Relaxed surfaces of Ba2NiMoO6 (Fm-3m)

Miller indices refer to the conventional cell with roughly a = 8.0 Å. A slab's termination, or an adsorbate's site, needn't be the most stable one. Unless it was free, the lattice is the bulk crystal's, which may come from another functional.

A (111) slab with H added as an adsorbate (Ba8HMo4Ni4O24, net moment 1 μB), relaxed in RPBE with the first 29 atoms held:
41
Lattice="5.794 0 0 0 10.0356 0 0 0 25.2597" pbc="T T F"
Ni 0 6.695 7.366
O 0 8.478 7.711
Ba 0 3.291 7.804
O 1.516 5.77 7.773
O 4.278 5.77 7.773
O 1.362 0.792 7.904
O 4.432 0.792 7.904
O 2.897 3.482 7.935
Ba 2.897 8.448 7.926
Mo 0 0.077 8.881
Mo 2.897 4.957 9.008
O 0 1.629 10.104
O 1.497 4.245 10.131
O 4.297 4.245 10.131
O 2.897 6.647 10.059
O 1.39 9.203 10.093
O 4.405 9.203 10.093
Ba 2.897 1.621 10.15
Ba 0 6.741 10.426
Ni 0 3.345 11.38
Ni 2.897 8.363 11.38
Ba 0 9.984 12.334
O 1.497 2.446 12.628
O 4.297 2.446 12.628
Ba 2.897 5.07 12.609
O 2.897 0.043 12.701
O 0 5.061 12.655
O 1.39 7.523 12.667
O 4.405 7.523 12.667
Mo 2.867 1.604 13.742
Mo 0.014 6.617 13.898
O 1.397 5.801 14.835
O 1.511 0.926 14.895
Ba 5.696 3.348 14.918
O 4.425 5.92 14.872
Ba 2.879 8.195 14.878
O 4.225 0.998 14.963
O 2.941 3.349 15.041
O 0.097 8.198 15.041
H 2.605 4.262 15.147
Ni 5.742 10.02 15.335

A (111) slab with H added as an adsorbate (Ba8HMo4Ni4O24, net moment 1 μB), relaxed in RPBE with the first 29 atoms held:
41
Lattice="5.794 0 0 0 10.0356 0 0 0 25.2597" pbc="T T F"
Ni 0 6.695 7.366
O 0 8.478 7.711
Ba 0 3.291 7.804
O 1.516 5.77 7.773
O 4.278 5.77 7.773
O 1.362 0.792 7.904
O 4.432 0.792 7.904
O 2.897 3.482 7.935
Ba 2.897 8.448 7.926
Mo 0 0.077 8.881
Mo 2.897 4.957 9.008
O 0 1.629 10.104
O 1.497 4.245 10.131
O 4.297 4.245 10.131
O 2.897 6.647 10.059
O 1.39 9.203 10.093
O 4.405 9.203 10.093
Ba 2.897 1.621 10.15
Ba 0 6.741 10.426
Ni 0 3.345 11.38
Ni 2.897 8.363 11.38
Ba 0 9.984 12.334
O 1.497 2.446 12.628
O 4.297 2.446 12.628
Ba 2.897 5.07 12.609
O 2.897 0.043 12.701
O 0 5.061 12.655
O 1.39 7.523 12.667
O 4.405 7.523 12.667
Mo 2.896 1.596 13.736
Mo 0 6.65 13.9
Ba 0.002 3.409 14.806
O 2.89 3.406 14.901
O 1.367 5.925 14.867
O 4.425 5.928 14.869
Ba 2.891 8.184 14.889
O 1.547 1.004 14.956
O 4.245 1.023 14.966
O 0.004 8.26 15.026
Ni 5.787 0.04 15.354
H 2.902 3.174 15.841

A (111) slab with H added as an adsorbate (Ba8HMo4Ni4O24, net moment 1 μB), relaxed in RPBE with the first 29 atoms held:
41
Lattice="5.794 0 0 0 10.0356 0 0 0 25.2597" pbc="T T F"
Ni 0 6.695 7.366
O 0 8.478 7.711
Ba 0 3.291 7.804
O 1.516 5.77 7.773
O 4.278 5.77 7.773
O 1.362 0.792 7.904
O 4.432 0.792 7.904
O 2.897 3.482 7.935
Ba 2.897 8.448 7.926
Mo 0 0.077 8.881
Mo 2.897 4.957 9.008
O 0 1.629 10.104
O 1.497 4.245 10.131
O 4.297 4.245 10.131
O 2.897 6.647 10.059
O 1.39 9.203 10.093
O 4.405 9.203 10.093
Ba 2.897 1.621 10.15
Ba 0 6.741 10.426
Ni 0 3.345 11.38
Ni 2.897 8.363 11.38
Ba 0 9.984 12.334
O 1.497 2.446 12.628
O 4.297 2.446 12.628
Ba 2.897 5.07 12.609
O 2.897 0.043 12.701
O 0 5.061 12.655
O 1.39 7.523 12.667
O 4.405 7.523 12.667
Mo 2.802 1.74 13.708
Mo 0.012 6.671 13.906
O 1.365 5.841 14.843
Ba 2.912 8.198 14.848
O 2.996 3.134 14.869
Ba 5.724 3.52 14.925
O 4.431 5.887 14.857
O 1.635 0.874 14.959
O 0.032 8.235 15
O 4.255 0.837 15.392
Ni 0.156 10.013 15.507
H 3.712 1.088 16.156
